Relaxed point defects in CuInTe2 (P-4m2)

Each is one defect in a periodic cell, named by the atoms that it adds and removes. Nearby atoms may have rearranged, and its site needn't be the most stable one. Unless it was free, the lattice is the bulk crystal's, which may come from another functional.

Cu in place of one Te atom (Cu13In12Te23, charge -4, atomic moments summing to 0.6 μB), loosely relaxed in r2SCAN:
48
Lattice="-4.4159 -8.8317 -6.2284 4.4159 -8.8317 6.2284 -8.8317 4.4159 6.2284" pbc="T T T"
In -2.521 -6.814 -3.37
Te -6.552 -8.583 -1.61
Te -6.608 -4.527 -1.527
Te -2.154 -4.49 -1.452
Te -2.357 -13.203 -1.349
Te -2.184 -8.89 -1.312
Cu -4.403 -4.255 -0.187
Cu -4.469 -8.778 -0.09
Cu -8.703 -8.707 -0.103
Cu -8.729 -4.441 0.017
Cu -0.124 -0.131 0.101
Cu -0.47 -13.303 0.376
Te -4.289 -6.488 1.134
Te -4.4 -2.162 1.347
Te -4.571 -10.94 1.425
Te -8.677 -6.622 1.413
Te 0.012 -6.634 1.398
Te 0.015 -2.3 1.425
Te -0.133 -10.988 1.455
Te -8.697 -2.287 1.468
In -1.497 -15.134 2.185
In 2.177 -11.09 3.139
In -10.899 -6.587 3.089
In -2.288 -6.576 3.057
In 2.224 -6.605 3.148
In -2.352 -11.027 3.213
In -6.556 -2.293 3.194
In -2.217 -2.092 3.152
In -6.724 -11.025 3.319
In -6.29 -7.122 3.311
Te -2.37 -8.762 4.903
Te 2.165 -8.836 4.899
Te -6.605 -4.5 4.881
Te -2.31 -4.359 4.856
Te -6.569 -0.025 4.876
Te -6.711 -13.251 5.095
Te -6.981 -9.29 5.539
Cu -0.104 -8.773 6.209
Cu -8.801 -4.411 6.229
Cu -8.817 -0.043 6.184
Cu -0.151 -4.351 6.275
Cu -4.477 -4.332 6.306
Cu -4.513 -8.877 6.431
Cu -8.235 -11.114 6.92
Te 0.032 -6.583 7.572
Te -4.391 -2.092 7.61
Te -4.414 -6.57 7.653
In -2.115 -6.559 9.408

Cu in place of one In atom (Cu13In11Te24, charge -2), relaxed in r2SCAN:
48
Lattice="-4.4159 -8.8317 -6.2284 4.4159 -8.8317 6.2284 -8.8317 4.4159 6.2284" pbc="T T T"
Cu -4.422 -8.771 -6.163
In -6.503 -6.613 -3.18
In -2.223 -10.942 -3.044
Te -2.198 -8.657 -1.477
Te -2.206 -4.609 -1.473
Te -2.175 -13.243 -1.355
Te -6.612 -8.818 -1.367
Te -6.638 -4.426 -1.353
Cu -4.348 -8.809 -0.052
Cu -4.362 -4.409 -0.064
Cu -4.398 -13.23 -0.01
Cu -8.835 -8.803 -0.016
Cu -0.06 -8.829 -0.041
Cu -8.848 -4.355 0.031
Cu -0.067 -4.407 -0.041
Cu 0.009 -13.289 0.066
Te -4.41 -11.013 1.347
Te -4.422 -6.609 1.342
Te -0.001 -6.618 1.347
Te -4.431 -2.214 1.344
Te 0.013 -11.024 1.36
Te -8.848 -6.604 1.368
Te 0.008 -2.213 1.354
Te 0.192 -15.447 1.474
Te -9.007 -2.215 1.467
In -6.725 -2.209 3.039
In -2.191 -11.061 3.111
In -6.615 -11.047 3.123
In -6.626 -6.627 3.112
In -2.212 -6.644 3.104
In 2.191 -6.636 3.129
Cu -11.027 -2.212 3.107
In -2.212 -2.192 3.092
In 2.195 -11.157 3.192
Te -6.64 -13.259 4.88
Te 2.228 -8.852 4.873
Te -6.624 -8.832 4.879
Te -2.233 -8.847 4.877
Te -6.638 -4.405 4.858
Te -2.207 -4.418 4.86
Te -6.636 -0.015 4.86
Cu 0.002 -8.825 6.212
Cu -4.43 -4.418 6.223
Cu -4.426 -8.887 6.29
Te -4.432 -6.625 7.599
Te 0.024 -6.613 7.587
Te -4.418 -2.194 7.583
In -2.201 -6.632 9.337

Cu in place of one In atom (Cu13In11Te24, charge -1, atomic moments summing to 0.8 μB), relaxed in r2SCAN:
48
Lattice="-4.4159 -8.8317 -6.2284 4.4159 -8.8317 6.2284 -8.8317 4.4159 6.2284" pbc="T T T"
In -6.514 -6.615 -3.171
In -2.222 -10.935 -3.058
Te -2.201 -8.649 -1.457
Te -2.204 -4.605 -1.455
Te -2.184 -13.234 -1.359
Te -6.612 -8.818 -1.364
Te -6.635 -4.422 -1.353
Cu -4.361 -4.411 -0.064
Cu -0.006 -17.596 0.044
Cu -4.397 -13.237 -0.011
Cu -8.833 -8.8 -0.015
Cu -4.349 -8.807 -0.047
Cu -0.06 -8.831 -0.035
Cu -0.057 -4.412 -0.039
Cu -8.844 -4.348 0.02
Cu -0.005 -13.302 0.056
Te -4.407 -11.015 1.338
Te -4.432 -2.216 1.341
Te 0.002 -2.201 1.346
Te 0.008 -11.037 1.353
Te -8.845 -6.594 1.365
Te -4.428 -6.608 1.351
Te 0 -6.621 1.36
Te 0.193 -15.451 1.486
Te -9.012 -2.215 1.48
In -6.715 -2.215 3.046
In -2.197 -11.055 3.11
In -6.611 -11.039 3.114
In -6.627 -6.623 3.122
In -2.216 -6.64 3.109
In 2.203 -6.631 3.127
Cu -11.023 -2.208 3.121
In -2.217 -2.195 3.096
In 2.201 -11.153 3.173
Te -6.635 -13.251 4.873
Te 2.223 -8.856 4.87
Te -6.636 -8.837 4.883
Te -2.234 -8.846 4.88
Te -6.64 -4.405 4.87
Te -2.206 -4.417 4.865
Te -6.632 -0.013 4.862
Cu 0.003 -8.832 6.204
Cu -4.427 -4.423 6.222
Cu -4.435 -8.9 6.273
Te -4.425 -6.639 7.592
Te 0.027 -6.621 7.58
Te -4.415 -2.195 7.579
In -2.193 -6.632 9.335

In in place of one Te atom (Cu12In13Te23, charge +1), relaxed in r2SCAN:
48
Lattice="-4.4159 -8.8317 -6.2284 4.4159 -8.8317 6.2284 -8.8317 4.4159 6.2284" pbc="T T T"
In -6.662 -6.638 -3.323
Te -6.62 -8.775 -1.412
Te -2.222 -8.772 -1.374
Te -6.61 -4.5 -1.399
Te -2.204 -4.489 -1.359
Te -2.247 -13.275 -1.304
Cu -8.789 -8.804 0.004
Cu -4.431 -8.824 -0.031
Cu -0.025 -8.842 -0.028
Cu -8.76 -4.43 0.044
Cu -4.416 -4.413 -0.024
Cu -0.013 -4.404 0.006
In 0.003 -15.454 1.142
Te -4.422 -11.014 1.344
Te -4.373 -2.226 1.347
Te -0.034 -11.048 1.416
Te -8.804 -6.636 1.393
Te -4.421 -6.627 1.357
Te 0.003 -6.631 1.361
Te -8.649 -2.221 1.359
Te 0.023 -2.192 1.405
In -11.01 -2.212 2.901
In -6.627 -11.033 3.096
In -6.597 -6.61 3.143
In -2.211 -6.627 3.118
In -2.221 -2.195 3.149
In -2.272 -11.061 3.176
In 2.185 -11.084 3.191
In -10.991 -6.584 3.17
In -6.532 -2.224 3.157
Te -6.574 -13.197 4.928
Te -6.575 -8.869 4.925
Te -2.208 -8.824 4.887
Te 2.157 -8.795 4.922
Te -6.603 -4.432 4.922
Te -2.21 -4.415 4.875
Te -6.612 -0.016 4.922
Cu -8.826 -8.629 6.056
Cu -4.375 -8.832 6.298
Cu -0.038 -8.821 6.297
Cu -4.393 -4.425 6.263
Cu -0.042 -4.42 6.283
Te -4.472 -6.617 7.637
Te -0.188 -6.611 7.619
Te -4.399 -2.19 7.569
In -6.603 -2.204 9.328
In -2.31 -6.647 9.423
Cu -4.416 -4.618 12.266

In in place of one Te atom (Cu12In13Te23, charge +3), relaxed in r2SCAN:
48
Lattice="-4.4159 -8.8317 -6.2284 4.4159 -8.8317 6.2284 -8.8317 4.4159 6.2284" pbc="T T T"
In -6.765 -6.632 -3.055
Te -2.318 -13.266 -1.404
Te -6.602 -8.846 -1.363
Te -2.282 -8.922 -1.291
Te -6.626 -4.42 -1.344
Te -2.281 -4.351 -1.281
Cu -0.047 -8.87 0.004
Cu -0.035 -4.379 0
Cu -4.472 -8.845 0.076
Cu -8.812 -4.414 0.055
Cu -4.482 -4.427 0.075
In -0.372 -15.45 0.699
Te -8.797 -6.65 1.325
Te -0.059 -6.625 1.318
Te -8.802 -2.185 1.343
Te -4.413 -2.195 1.341
Te -4.436 -11.065 1.357
Te -0.046 -11.089 1.384
Te -4.434 -6.638 1.379
Te -0.025 -2.158 1.358
In -11.003 -6.593 3.036
In -6.663 -11.025 3.06
In -2.272 -11.029 3.144
In -6.63 -6.597 3.127
In -2.229 -6.63 3.132
In -6.562 -2.219 3.132
In -2.246 -2.235 3.128
In -10.52 -2.22 3.515
Te 2.101 -8.795 4.812
Te -6.594 -13.192 4.893
Te -6.609 -8.86 4.879
Te -2.24 -8.834 4.887
Te -6.673 -4.419 4.891
Te -2.231 -4.424 4.872
Te -6.657 -0.006 4.884
Cu -8.886 -8.586 5.925
Cu -4.45 -4.406 6.187
Cu -4.423 0 6.173
Cu -4.418 -8.793 6.264
Cu -0.057 -8.821 6.254
Cu -0.062 -4.439 6.265
Te -4.423 -2.198 7.516
Te -4.426 -6.582 7.565
Te -0.075 -6.625 7.582
In -6.646 -2.193 9.229
In -6.61 -6.664 9.291
In -2.273 -6.633 9.383
Cu -4.469 -4.646 12.145

In in place of one Te atom (Cu12In13Te23, charge -1), relaxed in r2SCAN:
48
Lattice="-4.4159 -8.8317 -6.2284 4.4159 -8.8317 6.2284 -8.8317 4.4159 6.2284" pbc="T T T"
In -6.27 -6.629 -3.243
In -2.542 -6.621 -3.228
In -2.209 -10.946 -3.061
Te -2.296 -13.24 -1.397
Te -6.625 -8.792 -1.303
Te -2.181 -8.791 -1.294
Te -6.632 -4.46 -1.307
Te -2.197 -4.447 -1.3
Cu -8.828 -8.805 0.035
Cu -4.405 -8.847 0.025
Cu -4.418 -4.359 0.01
Cu 0.018 -8.862 0.05
Cu -8.781 -4.364 0.113
Cu -0.009 -4.369 0.051
In 0.022 -15.451 0.801
Te -4.39 -6.598 1.347
Te -4.413 -11.057 1.375
Te -0.036 -11.117 1.378
Te -8.838 -6.612 1.404
Te -0.004 -6.617 1.372
Te -4.405 -2.192 1.419
Te -0.015 -2.124 1.396
Te -8.84 -2.178 1.47
In 2.193 -11.153 3.13
In -6.623 -11.074 3.12
In -6.587 -6.582 3.1
In -2.215 -6.649 3.144
In -6.637 -2.188 3.14
In -2.243 -11.111 3.187
In -2.228 -2.149 3.193
Te 2.123 -8.883 4.83
Te -6.542 -8.817 4.837
Te -6.537 -13.295 4.87
Te -2.195 -8.854 4.898
Te -6.612 -4.413 4.905
Te -2.204 -4.424 4.879
Te -6.634 0.005 4.928
Cu -8.837 -8.616 5.89
Cu -4.402 -4.42 6.248
Cu -4.377 -8.849 6.298
Cu -0.024 -8.812 6.307
Cu -0.043 -4.467 6.295
Te -4.432 -6.619 7.615
Te -4.418 -2.204 7.598
Te 0.028 -6.638 7.672
In -2.185 -6.682 9.318
In -6.624 -2.232 9.34
Cu -4.423 -4.634 12.128

In in place of one Te atom (Cu12In13Te23, charge -3), relaxed in r2SCAN:
48
Lattice="-4.4159 -8.8317 -6.2284 4.4159 -8.8317 6.2284 -8.8317 4.4159 6.2284" pbc="T T T"
In -2.653 -6.658 -3.279
In -6.164 -6.545 -3.341
In -2.245 -10.991 -3.115
Te -2.279 -13.199 -1.365
Te -6.654 -8.763 -1.369
Te -2.187 -4.454 -1.373
Te -2.219 -8.83 -1.341
Te -6.66 -4.424 -1.33
Cu -4.408 -4.322 -0.062
Cu -0.118 -13.106 -0.009
Cu -4.452 -8.851 -0.029
Cu -8.837 -8.778 0.014
Cu -0.019 -8.797 -0.012
Cu -8.846 -4.376 0.048
In 0.051 -15.509 0.735
Te -4.336 -6.574 1.242
Te -4.502 -11.031 1.402
Te -0.115 -10.974 1.357
Te -8.833 -6.595 1.396
Te -0.001 -6.636 1.409
Te -0.052 -2.304 1.368
Te -4.421 -2.171 1.371
Te -8.894 -2.202 1.45
In 2.108 -11.112 3.106
In -6.515 -6.669 3.09
In -2.246 -6.618 3.117
In -6.666 -2.189 3.09
In -6.694 -11.062 3.2
In -2.28 -11.08 3.167
In 2.193 -6.643 3.178
In -2.234 -2.136 3.155
Te -6.628 -13.351 4.857
Te 2.205 -8.908 4.857
Te -6.728 -8.815 4.941
Te -2.272 -8.825 4.88
Te -6.652 -4.4 4.854
Te -2.253 -4.405 4.877
Te -6.622 0.019 4.857
Cu -0.025 -8.806 6.199
Cu -4.469 -4.396 6.237
Cu -8.827 -0.066 6.202
Cu -8.837 4.198 6.174
Cu -4.48 -8.866 6.272
Cu -0.06 -4.44 6.273
Te -4.481 -6.618 7.59
Te 0.066 -6.648 7.601
Te -4.451 -2.179 7.602
In -2.167 -6.644 9.233

In in place of one Te atom (Cu12In13Te23, charge -2, atomic moments summing to 0.5 μB), relaxed in r2SCAN:
48
Lattice="-4.4159 -8.8317 -6.2284 4.4159 -8.8317 6.2284 -8.8317 4.4159 6.2284" pbc="T T T"
In -6.211 -6.606 -3.265
In -2.593 -6.63 -3.249
In -2.232 -10.972 -3.075
Te -2.243 -13.223 -1.375
Te -6.631 -8.793 -1.316
Te -2.183 -8.805 -1.315
Te -2.178 -4.45 -1.319
Te -6.637 -4.447 -1.302
Cu -4.409 -8.87 0.003
Cu -8.831 -8.801 0.027
Cu 0.017 -8.809 0.027
Cu -4.403 -4.358 -0.007
Cu 0.014 -4.404 0.035
Cu -8.807 -4.379 0.096
In 0.028 -15.479 0.795
Te -4.369 -6.607 1.315
Te -4.44 -11.061 1.397
Te -0.057 -11.026 1.365
Te -8.835 -6.615 1.408
Te 0.008 -6.612 1.393
Te -4.398 -2.187 1.4
Te -0.024 -2.199 1.384
Te -8.858 -2.187 1.457
In 2.154 -11.141 3.122
In -6.561 -6.604 3.095
In -2.215 -6.641 3.141
In -6.64 -2.186 3.113
In -6.641 -11.069 3.164
In -2.238 -11.105 3.18
In 2.209 -6.65 3.152
In -2.217 -2.149 3.181
Te 2.17 -8.904 4.839
Te -6.572 -13.32 4.87
Te -6.602 -8.798 4.868
Te -2.207 -8.847 4.895
Te -6.606 -4.404 4.89
Te -2.214 -4.419 4.886
Te -6.623 0.011 4.893
Cu -8.843 -8.671 6.081
Cu -4.404 -8.854 6.279
Cu -0.005 -8.807 6.27
Cu -0.022 -4.452 6.27
Cu -4.41 -4.413 6.269
Te -4.443 -6.629 7.616
Te 0.059 -6.634 7.639
Te -4.424 -2.192 7.614
In -2.159 -6.657 9.284
Cu -4.417 -4.603 12.267

In in place of one Cu atom (Cu11In13Te24, charge +2), loosely relaxed in r2SCAN:
48
Lattice="-4.4159 -8.8317 -6.2284 4.4159 -8.8317 6.2284 -8.8317 4.4159 6.2284" pbc="T T T"
In -6.724 -6.633 -3.042
Te -2.224 -13.264 -1.344
Te -6.598 -8.835 -1.319
Te -2.213 -8.837 -1.317
Te -6.602 -4.405 -1.335
Te -2.214 -4.412 -1.336
Cu -8.825 -8.826 -0.011
Cu -4.404 -8.819 0.042
Cu -4.409 -4.431 0.023
Cu -8.774 -4.408 0.053
Te -4.401 -11.038 1.343
Te -0.023 -11.03 1.333
Te -8.813 -6.629 1.345
Te -0.018 -6.621 1.33
Te -8.82 -2.181 1.337
Te -4.403 -6.62 1.364
Te -4.425 -2.227 1.355
Te 0.005 -15.292 1.477
Te -0.001 -2.365 1.49
In -6.629 -10.935 3.038
In -2.21 -11.04 3.119
In -6.604 -6.609 3.11
In -2.208 -6.634 3.115
In -6.628 -2.232 3.117
In -10.924 -6.614 3.179
In -10.927 -2.229 3.181
In -2.318 -2.211 3.192
Te -6.446 -13.252 4.736
Te 2.03 -8.843 4.744
Te -6.623 -8.822 4.864
Te -2.216 -8.839 4.872
Te -6.641 -4.422 4.869
Te -2.211 -4.437 4.88
Te -6.606 -0.014 4.868
Cu -8.835 -8.772 6.16
Cu -4.424 -8.818 6.203
Cu -8.828 -4.407 6.22
Cu -4.432 -4.412 6.183
Cu -0.017 -4.394 6.22
Cu -8.819 -0.033 6.167
Cu -0.063 -8.85 6.288
Te -4.423 -6.609 7.534
Te -4.416 -2.216 7.537
Te 0.005 -6.611 7.55
In -6.626 -6.733 9.258
In -2.226 -6.735 9.265
In -6.624 -2.121 9.258
In -4.414 -4.418 12.443

In in place of one Cu atom (Cu11In13Te24, charge +1, atomic moments summing to 0.7 μB), relaxed in r2SCAN:
48
Lattice="-4.4159 -8.8317 -6.2284 4.4159 -8.8317 6.2284 -8.8317 4.4159 6.2284" pbc="T T T"
In -6.7 -6.591 -3.022
Te -2.228 -13.312 -1.326
Te -6.611 -8.829 -1.329
Te -2.221 -8.832 -1.34
Te -6.579 -4.371 -1.302
Te -2.188 -4.364 -1.309
Cu -4.411 -8.786 0.015
Cu -4.382 -4.396 0.035
Cu -8.765 -4.407 0.068
Te -4.383 -11.015 1.301
Te -0.042 -11.03 1.301
Te -0.031 -6.644 1.314
Te -8.821 -6.635 1.35
Te -4.394 -6.6 1.36
Te -8.835 -2.184 1.355
Te -4.408 -2.195 1.375
Te 0.024 -15.177 1.597
Te 0.029 -2.458 1.571
In -6.597 -10.967 3.017
In -2.206 -11.044 3.107
In -6.603 -6.618 3.098
In -2.195 -6.639 3.117
In -6.626 -2.23 3.11
In -10.927 -6.655 3.21
In -10.932 -2.177 3.219
In -2.271 -2.233 3.197
Te -6.349 -13.265 4.654
Te 1.948 -8.863 4.663
Te -6.65 -8.837 4.844
Te -2.257 -8.846 4.867
Te -2.236 -4.457 4.903
Te -6.651 -4.428 4.86
Te -6.613 -0.013 4.857
In -8.819 -13.227 6.241
Cu -8.848 -8.79 6.161
Cu -4.461 -8.831 6.2
Cu -8.846 -4.416 6.197
Cu -4.456 -4.422 6.201
Cu -0.031 -4.4 6.224
Cu -8.808 -0.047 6.175
Cu -4.419 0.004 6.21
Cu -0.087 -8.84 6.259
Te -4.429 -6.629 7.54
Te 0.041 -6.622 7.538
Te -4.42 -2.213 7.541
In -6.658 -6.723 9.24
In -2.189 -6.725 9.243
In -6.649 -2.156 9.253

One Cu vacancy (Cu23In24Te48, charge -1), relaxed in r2SCAN:
95
Lattice="8.8317 0 -12.4567 4.4159 13.2476 -6.2284 8.8317 4.4159 12.4567" pbc="T T T"
In 11.089 11.025 -15.595
Te 11.036 8.836 -13.806
Te 11.044 13.256 -13.838
Te 15.462 13.258 -13.826
Cu 13.252 8.817 -12.461
Cu 8.847 13.24 -12.476
Cu 13.245 13.251 -12.478
Cu 8.828 4.38 -12.399
Te 8.829 2.131 -11.149
Te 8.827 6.627 -11.105
Te 13.243 6.611 -11.099
Te 8.828 11.04 -11.107
Te 13.244 11.036 -11.114
Te 17.667 15.445 -11.107
In 6.673 2.226 -9.377
In 10.982 2.22 -9.373
In 11.035 11.051 -9.351
In 6.626 6.642 -9.333
In 11.028 6.622 -9.341
In 15.448 11.042 -9.348
In 6.639 11.099 -9.316
Te 6.621 4.421 -7.59
Te 11.049 4.418 -7.583
Te 11.044 8.841 -7.589
Te 15.46 8.841 -7.58
Te 6.625 8.852 -7.58
Te 11.054 13.255 -7.582
Te 15.473 13.253 -7.585
Te 6.564 13.258 -7.546
Cu 8.805 13.246 -6.286
Cu 8.829 4.407 -6.238
Cu 13.253 4.421 -6.219
Cu 8.835 8.831 -6.231
Cu 13.248 8.829 -6.228
Cu 4.43 8.858 -6.174
Cu 13.262 13.238 -6.228
Cu 17.684 13.247 -6.224
Te 4.414 2.196 -4.882
Te 8.827 2.2 -4.877
Te 4.413 6.607 -4.878
Te 8.827 6.615 -4.876
Te 13.247 6.627 -4.866
Te 8.818 11.045 -4.88
Te 13.245 11.033 -4.868
Te 17.661 11.04 -4.862
Te 4.415 11.094 -4.906
Te 13.247 15.45 -4.871
Te 17.673 15.459 -4.873
In 2.222 2.157 -3.095
In 6.615 2.208 -3.121
In 11.041 2.216 -3.121
In 2.213 6.617 -3.103
In 6.614 6.629 -3.115
In 11.033 6.627 -3.115
In 15.447 6.577 -3.084
In 6.572 11.038 -3.139
In 11.018 11.045 -3.12
In 15.451 11.032 -3.1
In 15.467 15.456 -3.118
Te 2.192 4.407 -1.358
Te 6.613 4.42 -1.355
Te 11.032 4.423 -1.352
Te 6.635 8.838 -1.354
Te 11.043 8.842 -1.352
Te 11.05 13.257 -1.355
Te 15.519 4.426 -1.308
Te 15.465 8.83 -1.347
Te 15.446 13.255 -1.347
Cu 4.394 4.401 -0.002
Cu 8.822 4.419 0.003
Cu 13.274 4.414 -0.049
Cu 8.836 8.825 0.007
Cu 13.251 8.834 0.005
Cu 8.834 13.239 -0.01
Cu 13.242 13.247 0.023
Cu 17.656 13.254 0
Te 4.402 2.19 1.352
Te 8.83 6.619 1.367
Te 13.253 6.615 1.35
Te 8.832 11.035 1.356
Te 13.243 11.032 1.368
Te 13.247 15.446 1.382
In 6.607 2.218 3.107
In 6.616 6.623 3.121
In 11.056 6.629 3.114
In 11.034 11.06 3.128
In 11.023 15.515 3.146
Te 6.636 4.42 4.885
Te 11.043 4.419 4.874
Te 11.035 8.84 4.878
Te 11.062 13.267 4.881
Cu 8.845 4.402 6.247
Cu 8.83 8.832 6.243
Cu 13.249 8.817 6.223
Te 8.831 6.62 7.597
